Relaxed structures: ScCdInC2

In ScCdInC2, a fraction x of the In atoms was replaced by Ga. Every composition used one cell of 10 atoms with 2 of these sites, and the atoms and the lattice relaxed.

ScCdInC2 (P-4m2), relaxed in PBEsol (Quantum ESPRESSO):
{"group": "P-4m2", "cell": {"a": 3.866, "c": 5.56}, "sites": [["C", "2g", 0, 0.5, 0.7622], ["Cd", "1d", 0, 0, 0.5], ["In", "1c", 0.5, 0.5, 0.5], ["Sc", "1a", 0, 0, 0]]}

ScCdInC2 (P-4m2), relaxed in r2SCAN (VASP):
{"group": "P-4m2", "cell": {"a": 3.898, "c": 5.615}, "sites": [["C", "2g", 0, 0.5, 0.7613], ["Cd", "1d", 0, 0, 0.5], ["In", "1c", 0.5, 0.5, 0.5], ["Sc", "1a", 0, 0, 0]]}

Sc2Cd2InGaC4 (I-42m), unstable to distortion according to a learned potential, relaxed in PBEsol (Quantum ESPRESSO):
{"group": "I-42m", "cell": {"a": 5.358, "c": 11.07}, "sites": [["C", "8i", 0.2306, 0.2306, 0.1272], ["Cd", "4c", 0, 0.5, 0], ["Ga", "2a", 0, 0, 0], ["In", "2b", 0, 0, 0.5], ["Sc", "4d", 0, 0.5, 0.25]]}

Sc2Cd2InGaC4 (I-42m), unstable to distortion according to a learned potential, relaxed in r2SCAN (VASP):
{"group": "I-42m", "cell": {"a": 5.402, "c": 11.173}, "sites": [["C", "8i", 0.2301, 0.2301, 0.1268], ["Cd", "4c", 0, 0.5, 0], ["Ga", "2a", 0, 0, 0], ["In", "2b", 0, 0, 0.5], ["Sc", "4d", 0, 0.5, 0.25]]}

ScCdGaC2 (P-4m2), relaxed in PBE (VASP):
{"group": "P-4m2", "cell": {"a": 3.763, "c": 5.606}, "sites": [["C", "2g", 0, 0.5, 0.7507], ["Cd", "1d", 0, 0, 0.5], ["Ga", "1c", 0.5, 0.5, 0.5], ["Sc", "1a", 0, 0, 0]]}

ScCdGaC2 (P-4m2), relaxed in PBEsol (Quantum ESPRESSO):
{"group": "P-4m2", "cell": {"a": 3.71, "c": 5.532}, "sites": [["C", "2g", 0, 0.5, 0.7494], ["Cd", "1d", 0, 0, 0.5], ["Ga", "1c", 0.5, 0.5, 0.5], ["Sc", "1a", 0, 0, 0]]}

ScCdGaC2 (P-4m2), relaxed in r2SCAN (VASP):
{"group": "P-4m2", "cell": {"a": 3.738, "c": 5.584}, "sites": [["C", "2g", 0, 0.5, 0.7486], ["Cd", "1d", 0, 0, 0.5], ["Ga", "1c", 0.5, 0.5, 0.5], ["Sc", "1a", 0, 0, 0]]}
